Relaxed structures from a DFT study of Si in place of Al at the 180° domain wall on (10-10) in wurtzite AlN

They can include metastable forms and reference structures, such as a clean host or a free molecule. Learned potentials proposed many of the starting structures, and made any amorphous part.

The defect with the wall at one place (Al107N108Si, charge +1), relaxed in r2SCAN+rVV10:
216
Lattice="10.0516 0 0 0 9.1249 0 0.0001 1.5206 23.7574" pbc="T T T"
N 2.671 2.197 0.923
Al 4.581 2.197 0.932
N 7.697 2.197 0.922
Al 9.607 2.197 0.93
N 2.671 5.238 0.921
Al 4.58 5.238 0.93
N 7.698 5.239 0.918
Al 9.608 5.238 0.924
N 2.671 8.28 0.923
Al 4.581 8.28 0.932
N 7.697 8.28 0.922
Al 9.607 8.28 0.93
N 0.177 0.676 1.769
Al 2.054 0.676 1.766
N 5.203 0.676 1.771
Al 7.08 0.676 1.766
N 0.177 3.719 1.767
Al 2.054 3.718 1.765
N 5.203 3.718 1.77
Al 7.08 3.718 1.764
N 0.177 6.758 1.767
Al 2.054 6.759 1.765
N 5.203 6.759 1.77
Al 7.08 6.759 1.764
N 2.681 0.676 3.527
Al 4.571 0.676 3.535
N 7.707 0.676 3.526
Al 9.596 0.676 3.534
N 2.681 3.718 3.526
Al 4.571 3.718 3.535
N 7.707 3.718 3.525
Al 9.596 3.718 3.533
N 2.681 6.759 3.526
Al 4.571 6.759 3.534
N 7.707 6.759 3.525
Al 9.596 6.759 3.533
N 0.168 2.197 4.403
Al 2.058 2.197 4.398
N 5.194 2.197 4.403
Al 7.083 2.197 4.397
N 0.168 5.239 4.404
Al 2.058 5.239 4.399
N 5.194 5.239 4.404
Al 7.083 5.239 4.398
N 0.168 8.279 4.403
Al 2.058 8.28 4.399
N 5.194 8.28 4.404
Al 7.083 8.28 4.398
N 2.69 2.197 6.16
Al 4.567 2.197 6.167
N 7.716 2.197 6.159
Al 9.593 2.197 6.167
N 2.69 5.239 6.161
Al 4.567 5.239 6.168
N 7.716 5.239 6.16
Al 9.593 5.239 6.168
N 2.69 8.279 6.161
Al 4.567 8.28 6.168
N 7.716 8.28 6.159
Al 9.593 8.28 6.168
N 0.158 0.676 7.009
Al 2.068 0.676 7.002
N 5.185 0.676 7.007
Al 7.094 0.676 7.001
N 0.158 3.717 7.009
Al 2.068 3.718 7.002
N 5.185 3.718 7.008
Al 7.094 3.718 7.001
N 0.157 6.759 7.012
Al 2.067 6.759 7.004
N 5.185 6.759 7.009
Al 7.094 6.759 7.002
Al 0.254 0.676 8.856
N 2.162 0.676 8.858
Al 5.28 0.676 8.854
N 7.189 0.676 8.856
Al 0.254 3.717 8.856
N 2.162 3.717 8.858
Al 5.28 3.718 8.854
N 7.189 3.718 8.856
Al 0.253 6.759 8.86
N 2.162 6.759 8.86
Al 5.279 6.759 8.855
N 7.189 6.759 8.858
Al 2.782 2.197 9.688
N 4.659 2.197 9.706
Al 7.807 2.197 9.688
N 9.686 2.197 9.711
Al 2.781 5.238 9.69
N 4.659 5.238 9.707
Al 7.807 5.238 9.69
N 9.685 5.236 9.713
Al 2.781 8.28 9.69
N 4.659 8.281 9.707
Al 7.807 8.281 9.69
N 9.685 8.283 9.713
Al 0.276 2.197 11.459
N 2.161 2.197 11.463
Al 5.298 2.197 11.455
N 7.186 2.197 11.46
Al 0.271 5.235 11.463
N 2.158 5.236 11.463
Al 5.298 5.238 11.457
N 7.187 5.237 11.463
Al 0.271 8.283 11.463
N 2.158 8.282 11.463
Al 5.298 8.28 11.457
N 7.187 8.282 11.463
Al 2.786 3.718 12.326
N 4.677 3.716 12.34
Al 7.805 3.715 12.327
Al 2.782 6.759 12.326
N 4.674 6.759 12.337
Al 7.807 6.759 12.327
N 9.7 6.759 12.34
Al 2.786 9.8 12.326
N 4.677 9.802 12.34
Al 7.805 9.803 12.328
N 9.7 3.707 12.358
N 9.7 9.811 12.358
Al 0.286 3.732 14.095
N 2.165 3.718 14.097
Al 5.299 3.716 14.088
N 7.199 3.711 14.098
Al 0.275 6.76 14.085
N 2.165 6.759 14.094
Al 5.302 6.759 14.084
N 7.192 6.759 14.094
Al 0.286 9.787 14.095
N 2.165 9.8 14.098
Al 5.299 9.802 14.088
N 7.199 9.808 14.099
Al 2.78 2.197 14.951
N 4.662 2.197 14.979
Al 7.8 2.197 14.975
Al 2.797 5.242 14.962
N 4.684 5.238 14.97
Al 7.811 5.24 14.963
N 9.703 5.237 14.973
Al 2.796 8.276 14.962
N 4.684 8.281 14.97
Al 7.811 8.278 14.963
N 9.703 8.281 14.973
N 9.742 2.197 15.071
Si 0.279 2.197 16.723
N 2.056 2.197 16.723
Al 5.298 2.197 16.723
N 7.185 2.197 16.723
Al 0.286 5.245 16.709
N 2.165 5.237 16.721
Al 5.302 5.236 16.723
N 7.203 5.232 16.727
Al 0.286 8.274 16.71
N 2.165 8.281 16.721
Al 5.302 8.282 16.723
N 7.203 8.287 16.727
N 9.743 3.633 17.548
N 9.743 9.886 17.549
Al 2.78 3.729 17.607
N 4.662 3.71 17.594
Al 7.801 3.709 17.596
Al 2.796 6.759 17.602
N 4.684 6.759 17.597
Al 7.81 6.759 17.604
N 9.706 6.759 17.596
Al 2.78 9.79 17.607
N 4.662 9.808 17.594
Al 7.801 9.81 17.596
N 7.197 3.716 19.344
N 7.196 9.803 19.344
Al 0.283 3.705 19.369
N 2.163 3.714 19.352
Al 5.296 3.716 19.359
Al 0.278 6.759 19.359
N 2.167 6.759 19.351
Al 5.297 6.759 19.362
N 7.189 6.759 19.353
Al 0.283 9.814 19.371
N 2.163 9.804 19.352
Al 5.295 9.802 19.359
Al 2.795 2.197 20.238
N 4.679 2.197 20.23
Al 7.809 2.197 20.236
N 9.698 2.197 20.227
Al 2.791 5.239 20.234
N 4.676 5.236 20.227
Al 7.809 5.239 20.23
N 9.7 5.23 20.206
Al 2.791 8.279 20.233
N 4.676 8.282 20.227
Al 7.809 8.28 20.23
N 9.7 8.289 20.206
Al 0.27 2.197 22.005
N 2.147 2.197 21.982
Al 5.296 2.197 22.004
N 7.173 2.197 21.982
Al 0.269 5.236 21.993
N 2.145 5.237 21.979
Al 5.295 5.238 22.001
N 7.174 5.237 21.979
Al 0.269 8.282 21.993
N 2.145 8.281 21.979
Al 5.295 8.281 22.001
N 7.174 8.281 21.979
Al 2.767 3.718 22.836
N 4.675 3.718 22.832
Al 7.791 3.718 22.836
N 9.7 3.719 22.828
Al 2.766 6.759 22.834
N 4.675 6.759 22.829
Al 7.79 6.759 22.832
N 9.699 6.759 22.818
Al 2.767 9.8 22.836
N 4.675 9.8 22.832
Al 7.791 9.8 22.836
N 9.7 9.8 22.827

The defect with the wall at one place (Al107N108Si, charge +1), relaxed in r2SCAN+rVV10:
216
Lattice="10.0516 0 0 0 9.1249 0 0.0001 1.5206 23.7574" pbc="T T T"
N 2.691 2.196 0.932
Al 4.6 2.196 0.93
N 7.718 2.196 0.934
Al 9.627 2.196 0.934
N 2.691 5.238 0.93
Al 4.6 5.238 0.928
N 7.718 5.238 0.932
Al 9.626 5.238 0.93
N 2.691 8.279 0.931
Al 4.6 8.28 0.928
N 7.718 8.279 0.932
Al 9.626 8.279 0.93
N 0.195 0.673 1.787
Al 2.073 0.675 1.764
N 5.221 0.675 1.781
Al 7.099 0.675 1.764
N 0.195 3.72 1.787
Al 2.073 3.718 1.764
N 5.221 3.718 1.781
Al 7.099 3.718 1.764
N 0.194 6.759 1.786
Al 2.073 6.759 1.762
N 5.221 6.759 1.78
Al 7.097 6.759 1.763
N 2.693 0.674 3.537
Al 4.582 0.675 3.531
N 7.722 0.674 3.538
Al 9.609 0.672 3.537
N 2.693 3.719 3.537
Al 4.582 3.717 3.531
N 7.722 3.719 3.538
Al 9.609 3.72 3.537
N 2.694 6.759 3.534
Al 4.582 6.759 3.529
N 7.719 6.759 3.537
Al 9.604 6.759 3.533
N 0.18 2.196 4.415
Al 2.073 2.196 4.401
N 5.206 2.196 4.411
Al 7.098 2.196 4.401
N 0.18 5.248 4.433
Al 2.075 5.24 4.402
N 5.203 5.239 4.414
Al 7.094 5.238 4.4
N 0.18 8.269 4.432
Al 2.075 8.277 4.402
N 5.203 8.278 4.415
Al 7.094 8.28 4.4
N 2.688 2.196 6.168
Al 4.579 2.196 6.159
N 7.715 2.196 6.169
Al 9.605 2.196 6.159
N 2.682 5.245 6.173
Al 4.581 5.239 6.163
N 7.715 5.238 6.172
Al 9.594 5.224 6.169
N 2.682 8.272 6.173
Al 4.581 8.278 6.163
N 7.715 8.28 6.172
Al 9.594 8.294 6.169
N 0.177 0.674 7.047
Al 2.069 0.677 7.037
N 5.196 0.675 7.044
Al 7.083 0.679 7.036
N 0.178 3.718 7.048
Al 2.069 3.715 7.037
N 5.196 3.718 7.044
Al 7.084 3.713 7.037
Al 2.08 6.759 7.049
Al 7.1 6.759 7.026
N 0.138 6.759 7.145
N 5.217 6.759 7.053
N 2.678 0.669 8.802
Al 4.578 0.673 8.797
N 7.715 0.675 8.796
Al 9.594 0.682 8.784
N 2.678 3.723 8.802
Al 4.579 3.719 8.797
N 7.715 3.718 8.796
Al 9.594 3.711 8.785
N 2.695 6.759 8.797
Al 4.582 6.758 8.798
N 7.824 6.759 8.798
Si 9.601 6.759 8.798
N 0.137 5.323 9.624
N 0.137 8.195 9.623
N 0.175 2.196 9.671
Al 2.071 2.196 9.679
N 5.196 2.196 9.672
Al 7.084 2.197 9.677
Al 2.08 5.247 9.671
N 5.217 5.245 9.669
Al 7.1 5.227 9.682
Al 2.079 8.271 9.671
N 5.218 8.271 9.668
Al 7.1 8.292 9.682
N 2.691 2.196 11.428
Al 4.582 2.196 11.437
N 7.713 2.196 11.426
Al 9.602 2.196 11.434
N 2.684 5.24 11.419
Al 4.585 5.239 11.434
N 7.717 5.241 11.427
Al 9.597 5.251 11.445
N 2.684 8.278 11.419
Al 4.584 8.278 11.434
N 7.717 8.275 11.427
Al 9.597 8.267 11.445
N 0.18 3.726 12.281
Al 2.071 3.716 12.305
N 5.204 3.719 12.302
Al 7.089 3.716 12.308
N 0.182 6.759 12.302
Al 2.071 6.759 12.311
N 5.2 6.758 12.304
Al 7.085 6.758 12.313
N 0.18 9.792 12.281
Al 2.071 9.801 12.305
N 5.204 9.798 12.302
Al 7.089 9.801 12.309
N 2.707 3.718 14.053
Al 4.585 3.717 14.076
N 7.735 3.718 14.054
Al 9.611 3.719 14.068
N 2.707 6.759 14.057
Al 4.584 6.758 14.079
N 7.733 6.758 14.057
Al 9.61 6.759 14.08
N 2.707 9.799 14.053
Al 4.585 9.799 14.076
N 7.735 9.799 14.054
Al 9.611 9.798 14.068
N 0.181 2.196 14.893
Al 2.09 2.196 14.906
N 5.205 2.196 14.904
Al 7.114 2.196 14.909
N 0.18 5.236 14.902
Al 2.088 5.237 14.91
N 5.205 5.237 14.907
Al 7.113 5.237 14.911
N 0.18 8.281 14.902
Al 2.089 8.28 14.91
N 5.205 8.28 14.907
Al 7.113 8.28 14.911
Al 0.272 2.196 16.756
N 2.182 2.196 16.75
Al 5.3 2.196 16.762
N 7.209 2.196 16.753
Al 0.273 5.237 16.762
N 2.182 5.238 16.754
Al 5.299 5.237 16.764
N 7.209 5.237 16.755
Al 0.273 8.28 16.762
N 2.182 8.279 16.754
Al 5.299 8.28 16.765
N 7.209 8.279 16.755
Al 2.8 3.716 17.596
N 4.677 3.716 17.602
Al 7.826 3.716 17.597
N 9.703 3.716 17.599
Al 2.8 6.758 17.598
N 4.677 6.758 17.603
Al 7.826 6.758 17.598
N 9.703 6.758 17.601
Al 2.8 9.801 17.596
N 4.677 9.801 17.602
Al 7.826 9.801 17.597
N 9.703 9.802 17.599
Al 0.284 3.716 19.365
N 2.173 3.716 19.357
Al 5.309 3.717 19.366
N 7.199 3.717 19.358
Al 0.284 6.758 19.366
N 2.173 6.758 19.358
Al 5.309 6.758 19.367
N 7.199 6.758 19.359
Al 0.283 9.801 19.365
N 2.173 9.801 19.357
Al 5.309 9.8 19.367
N 7.199 9.8 19.358
Al 2.796 2.196 20.23
N 4.686 2.196 20.236
Al 7.822 2.196 20.231
N 9.711 2.196 20.236
Al 2.796 5.237 20.23
N 4.686 5.237 20.236
Al 7.822 5.237 20.23
N 9.712 5.237 20.235
Al 2.796 8.28 20.229
N 4.686 8.28 20.235
Al 7.822 8.28 20.23
N 9.712 8.28 20.234
Al 0.287 2.196 22
N 2.164 2.196 21.991
Al 5.313 2.196 21.999
N 7.19 2.196 21.993
Al 0.287 5.237 22
N 2.164 5.237 21.991
Al 5.313 5.237 21.999
N 7.19 5.237 21.993
Al 0.287 8.28 21.999
N 2.164 8.279 21.991
Al 5.313 8.279 21.999
N 7.19 8.279 21.992
Al 2.785 3.717 22.834
N 4.695 3.717 22.84
Al 7.813 3.717 22.836
N 9.723 3.717 22.844
Al 2.786 6.758 22.832
N 4.695 6.758 22.839
Al 7.812 6.758 22.834
N 9.722 6.759 22.841
Al 2.786 9.8 22.832
N 4.695 9.8 22.839
Al 7.812 9.8 22.834
N 9.722 9.8 22.841

The defect with the wall at one place (Al107N108Si, charge +1), relaxed in r2SCAN+rVV10:
216
Lattice="10.0516 0 0 0 9.1249 0 0.0001 1.5206 23.7574" pbc="T T T"
N 2.674 2.197 0.927
Al 4.583 2.197 0.928
N 7.7 2.198 0.927
Al 9.609 2.198 0.928
N 2.674 5.238 0.927
Al 4.583 5.238 0.928
N 7.7 5.238 0.926
Al 9.609 5.238 0.928
N 2.674 8.281 0.927
Al 4.583 8.281 0.928
N 7.7 8.281 0.926
Al 9.609 8.281 0.927
N 0.179 0.676 1.776
Al 2.056 0.676 1.762
N 5.205 0.676 1.775
Al 7.082 0.677 1.761
N 0.179 3.718 1.779
Al 2.056 3.718 1.763
N 5.205 3.718 1.776
Al 7.082 3.718 1.763
N 0.179 6.76 1.776
Al 2.056 6.76 1.762
N 5.205 6.76 1.775
Al 7.082 6.76 1.761
N 2.682 0.676 3.532
Al 4.571 0.676 3.531
N 7.708 0.676 3.53
Al 9.597 0.676 3.532
N 2.681 3.718 3.533
Al 4.571 3.718 3.533
N 7.708 3.718 3.532
Al 9.598 3.718 3.536
N 2.682 6.76 3.531
Al 4.571 6.759 3.531
N 7.708 6.76 3.53
Al 9.597 6.76 3.532
N 0.168 2.195 4.414
Al 2.058 2.196 4.396
N 5.194 2.196 4.409
Al 7.083 2.197 4.394
N 0.168 5.241 4.414
Al 2.058 5.24 4.396
N 5.194 5.24 4.409
Al 7.083 5.239 4.394
N 0.169 8.28 4.411
Al 2.059 8.28 4.395
N 5.193 8.28 4.408
Al 7.082 8.28 4.391
N 2.688 2.195 6.166
Al 4.567 2.196 6.166
N 7.716 2.196 6.163
Al 9.591 2.195 6.17
N 2.688 5.241 6.166
Al 4.567 5.24 6.166
N 7.716 5.24 6.163
Al 9.591 5.241 6.17
N 2.689 8.28 6.167
Al 4.568 8.28 6.166
N 7.714 8.28 6.159
Al 9.588 8.28 6.163
N 0.149 0.668 7.03
Al 2.065 0.675 7
N 5.186 0.675 7.015
Al 7.094 0.675 6.995
N 0.157 3.718 7.014
Al 2.068 3.718 6.999
N 5.183 3.718 7.01
Al 7.092 3.718 6.996
N 0.149 6.768 7.03
Al 2.065 6.761 7
N 5.186 6.761 7.015
Al 7.094 6.761 6.995
Al 0.266 0.689 8.866
N 2.162 0.677 8.863
Al 5.285 0.675 8.856
N 7.205 0.668 8.857
Al 0.257 3.718 8.853
N 2.165 3.718 8.858
Al 5.284 3.718 8.852
N 7.192 3.718 8.855
Al 0.266 6.747 8.866
N 2.162 6.758 8.863
Al 5.285 6.761 8.856
N 7.206 6.768 8.857
Al 2.793 2.201 9.686
N 4.668 2.195 9.705
Al 7.809 2.199 9.686
N 9.686 2.197 9.71
Al 2.793 5.235 9.686
N 4.669 5.241 9.705
Al 7.809 5.237 9.686
N 9.686 5.239 9.71
Al 2.778 8.28 9.674
N 4.648 8.28 9.713
Al 7.801 8.28 9.701
N 9.728 8.28 9.811
Al 0.286 2.204 11.448
Al 0.286 5.232 11.448
N 2.162 2.196 11.454
Al 5.301 2.195 11.46
N 7.199 2.19 11.458
N 2.162 5.24 11.454
Al 5.301 5.241 11.46
N 7.199 5.246 11.458
Si 0.28 8.28 11.463
N 2.053 8.28 11.457
Al 5.298 8.28 11.46
N 7.182 8.28 11.454
Al 2.792 3.718 12.333
N 4.682 3.718 12.328
Al 7.805 3.718 12.334
N 9.703 3.718 12.329
Al 2.776 6.748 12.338
N 4.66 6.768 12.326
Al 7.797 6.768 12.327
N 9.741 6.844 12.282
N 9.741 9.717 12.282
Al 2.776 9.813 12.338
N 4.66 9.793 12.326
Al 7.797 9.793 12.327
Al 0.281 3.718 14.09
N 2.167 3.718 14.083
Al 5.3 3.718 14.092
N 7.19 3.718 14.084
Al 0.286 6.772 14.103
N 2.164 6.763 14.083
Al 5.298 6.761 14.09
N 7.197 6.761 14.076
Al 0.286 9.789 14.102
N 2.164 9.797 14.083
Al 5.298 9.8 14.09
N 7.197 9.799 14.076
N 9.701 2.189 14.939
N 9.701 5.247 14.939
Al 2.789 2.198 14.97
N 4.678 2.195 14.959
Al 7.807 2.198 14.967
Al 2.789 5.237 14.97
N 4.678 5.241 14.959
Al 7.807 5.238 14.967
Al 2.794 8.28 14.975
N 4.681 8.28 14.961
Al 7.807 8.28 14.972
N 9.699 8.28 14.959
Al 0.269 2.195 16.718
N 2.158 2.196 16.714
Al 5.296 2.196 16.726
N 7.187 2.196 16.714
Al 0.269 5.241 16.718
N 2.158 5.24 16.714
Al 5.295 5.239 16.726
N 7.187 5.24 16.714
Al 0.27 8.28 16.73
N 2.16 8.28 16.717
Al 5.296 8.28 16.729
N 7.186 8.28 16.717
Al 2.78 3.718 17.601
N 4.671 3.718 17.593
Al 7.806 3.718 17.6
N 9.697 3.718 17.582
Al 2.781 6.759 17.604
N 4.671 6.759 17.595
Al 7.806 6.759 17.603
N 9.697 6.758 17.591
Al 2.781 9.802 17.604
N 4.671 9.801 17.595
Al 7.806 9.801 17.603
N 9.697 9.802 17.591
Al 0.263 3.718 19.354
N 2.155 3.718 19.35
Al 5.289 3.718 19.359
N 7.182 3.718 19.35
Al 0.264 6.759 19.359
N 2.156 6.759 19.353
Al 5.289 6.759 19.361
N 7.182 6.76 19.353
Al 0.264 9.802 19.359
N 2.156 9.801 19.353
Al 5.289 9.801 19.361
N 7.182 9.801 19.353
Al 2.78 2.198 20.23
N 4.668 2.198 20.23
Al 7.806 2.197 20.23
N 9.694 2.198 20.227
Al 2.78 5.238 20.23
N 4.668 5.238 20.23
Al 7.806 5.238 20.23
N 9.694 5.237 20.227
Al 2.781 8.28 20.231
N 4.669 8.28 20.231
Al 7.806 8.28 20.231
N 9.695 8.28 20.228
Al 0.268 2.198 21.996
N 2.145 2.197 21.986
Al 5.294 2.197 21.997
N 7.172 2.197 21.986
Al 0.268 5.238 21.996
N 2.145 5.238 21.986
Al 5.294 5.238 21.997
N 7.171 5.238 21.986
Al 0.268 8.28 21.997
N 2.145 8.28 21.986
Al 5.294 8.28 21.998
N 7.171 8.28 21.986
Al 2.767 3.718 22.833
N 4.676 3.718 22.835
Al 7.794 3.718 22.833
N 9.703 3.718 22.835
Al 2.767 6.759 22.833
N 4.676 6.759 22.835
Al 7.794 6.759 22.832
N 9.703 6.759 22.834
Al 2.767 9.801 22.832
N 4.676 9.801 22.834
Al 7.793 9.801 22.832
N 9.702 9.801 22.833

The defect with the wall at one place (Al107N108Si, charge +1), relaxed in r2SCAN+rVV10:
216
Lattice="10.0516 0 0 0 9.1249 0 0.0001 1.5206 23.7574" pbc="T T T"
N 2.677 2.197 0.928
Al 4.586 2.197 0.928
N 7.703 2.197 0.927
Al 9.612 2.198 0.929
N 2.677 5.238 0.928
Al 4.586 5.239 0.928
N 7.703 5.238 0.927
Al 9.612 5.238 0.929
N 2.677 8.28 0.927
Al 4.586 8.28 0.927
N 7.703 8.28 0.926
Al 9.612 8.28 0.928
N 0.182 0.676 1.778
Al 2.059 0.676 1.763
N 5.208 0.676 1.775
Al 7.085 0.676 1.762
N 0.182 3.718 1.781
Al 2.059 3.718 1.765
N 5.208 3.718 1.776
Al 7.086 3.718 1.764
N 0.182 6.76 1.777
Al 2.059 6.76 1.763
N 5.208 6.76 1.775
Al 7.085 6.76 1.762
N 2.684 0.676 3.532
Al 4.573 0.676 3.529
N 7.711 0.676 3.53
Al 9.598 0.676 3.532
N 2.684 3.718 3.534
Al 4.573 3.718 3.53
N 7.712 3.718 3.532
Al 9.6 3.718 3.537
N 2.684 6.76 3.532
Al 4.573 6.759 3.529
N 7.711 6.76 3.53
Al 9.598 6.76 3.532
N 0.172 2.194 4.417
Al 2.064 2.196 4.402
N 5.197 2.197 4.408
Al 7.09 2.197 4.399
N 0.172 5.242 4.417
Al 2.064 5.24 4.401
N 5.198 5.239 4.408
Al 7.09 5.239 4.399
N 0.171 8.28 4.415
Al 2.064 8.28 4.401
N 5.197 8.28 4.407
Al 7.088 8.28 4.397
N 2.681 2.195 6.17
Al 4.575 2.198 6.159
N 7.711 2.195 6.167
Al 9.602 2.193 6.168
N 2.681 5.241 6.17
Al 4.575 5.238 6.159
N 7.711 5.24 6.167
Al 9.602 5.243 6.168
N 2.682 8.28 6.169
Al 4.574 8.28 6.158
N 7.706 8.28 6.165
Al 9.596 8.28 6.163
Al 2.058 0.675 7.031
N 5.191 0.676 7.043
Al 7.079 0.676 7.025
N 0.17 3.718 7.048
Al 2.057 3.718 7.029
N 5.195 3.718 7.042
Al 7.082 3.718 7.026
Al 2.057 6.761 7.031
N 5.191 6.76 7.043
Al 7.079 6.76 7.025
N 0.168 0.665 7.069
N 0.168 6.771 7.069
N 2.683 0.672 8.807
Al 4.567 0.68 8.797
N 7.714 0.672 8.796
Al 9.58 0.686 8.813
N 2.693 3.718 8.796
Al 4.572 3.718 8.798
N 7.717 3.718 8.794
Al 9.59 3.718 8.798
Al 9.58 6.75 8.814
N 2.683 6.763 8.807
Al 4.567 6.756 8.797
N 7.714 6.764 8.796
N 0.159 2.197 9.647
Al 2.071 2.202 9.634
N 5.186 2.196 9.645
Al 7.092 2.198 9.629
N 0.159 5.239 9.647
Al 2.071 5.233 9.634
N 5.186 5.24 9.645
Al 7.093 5.238 9.629
Al 2.082 8.28 9.634
N 5.167 8.28 9.645
Al 7.074 8.28 9.622
N 0.136 8.28 9.748
Al 0.263 2.202 11.483
N 2.162 2.195 11.49
Al 5.287 2.195 11.489
N 7.208 2.19 11.484
Al 0.264 5.234 11.483
N 2.162 5.24 11.49
Al 5.287 5.241 11.489
N 7.208 5.246 11.484
Si 0.289 8.28 11.487
N 2.068 8.28 11.519
Al 5.289 8.28 11.488
N 7.187 8.28 11.472
Al 2.792 3.718 12.328
N 4.669 3.718 12.331
Al 7.806 3.718 12.327
N 9.688 3.718 12.335
Al 2.784 6.744 12.342
N 4.651 6.768 12.327
Al 7.803 6.773 12.312
N 9.729 6.848 12.279
N 9.728 9.712 12.279
Al 2.784 9.816 12.342
N 4.651 9.793 12.327
Al 7.802 9.787 12.312
Al 0.282 3.718 14.096
N 2.167 3.718 14.085
Al 5.301 3.718 14.097
N 7.187 3.718 14.083
Al 0.286 6.772 14.107
N 2.163 6.762 14.089
Al 5.303 6.761 14.094
N 7.199 6.762 14.07
Al 0.286 9.788 14.107
N 2.163 9.798 14.089
Al 5.303 9.8 14.094
N 7.199 9.798 14.071
N 9.7 2.188 14.939
N 9.7 5.247 14.939
Al 2.787 2.199 14.972
N 4.678 2.194 14.958
Al 7.805 2.197 14.962
Al 2.787 5.236 14.972
N 4.678 5.242 14.958
Al 7.805 5.239 14.962
Al 2.792 8.28 14.976
N 4.681 8.28 14.96
Al 7.806 8.28 14.968
N 9.699 8.28 14.96
Al 0.269 2.194 16.719
N 2.159 2.196 16.716
Al 5.297 2.196 16.726
N 7.188 2.195 16.712
Al 0.269 5.241 16.719
N 2.159 5.239 16.716
Al 5.297 5.239 16.726
N 7.188 5.24 16.712
Al 0.271 8.28 16.731
N 2.161 8.28 16.719
Al 5.297 8.28 16.729
N 7.187 8.28 16.715
Al 2.781 3.718 17.602
N 4.672 3.718 17.592
Al 7.806 3.718 17.598
N 9.697 3.718 17.582
Al 2.782 6.758 17.605
N 4.672 6.759 17.595
Al 7.807 6.759 17.602
N 9.698 6.758 17.591
Al 2.782 9.802 17.605
N 4.672 9.801 17.595
Al 7.807 9.801 17.602
N 9.698 9.802 17.591
N 7.184 3.718 19.349
Al 0.265 3.718 19.354
N 2.157 3.718 19.352
Al 5.291 3.718 19.359
Al 0.265 6.758 19.359
N 2.157 6.759 19.354
Al 5.291 6.759 19.361
N 7.183 6.759 19.352
Al 0.265 9.802 19.359
N 2.157 9.801 19.354
Al 5.291 9.801 19.361
N 7.183 9.801 19.352
Al 2.782 2.197 20.231
N 4.67 2.197 20.23
Al 7.808 2.197 20.229
N 9.696 2.198 20.227
Al 2.782 5.238 20.231
N 4.67 5.238 20.23
Al 7.808 5.238 20.229
N 9.696 5.237 20.228
Al 2.782 8.28 20.232
N 4.67 8.28 20.231
Al 7.808 8.28 20.23
N 9.696 8.28 20.229
Al 0.27 2.198 21.996
N 2.147 2.197 21.986
Al 5.296 2.197 21.997
N 7.174 2.197 21.985
Al 0.27 5.238 21.996
N 2.147 5.238 21.986
Al 5.296 5.238 21.997
N 7.174 5.238 21.985
Al 0.27 8.28 21.997
N 2.147 8.28 21.987
Al 5.296 8.28 21.998
N 7.174 8.28 21.986
Al 2.769 3.718 22.833
N 4.678 3.718 22.835
Al 7.796 3.718 22.833
N 9.705 3.718 22.836
Al 2.769 6.759 22.833
N 4.678 6.759 22.835
Al 7.796 6.759 22.833
N 9.705 6.759 22.835
Al 2.769 9.801 22.833
N 4.679 9.801 22.834
Al 7.796 9.801 22.832
N 9.705 9.801 22.834
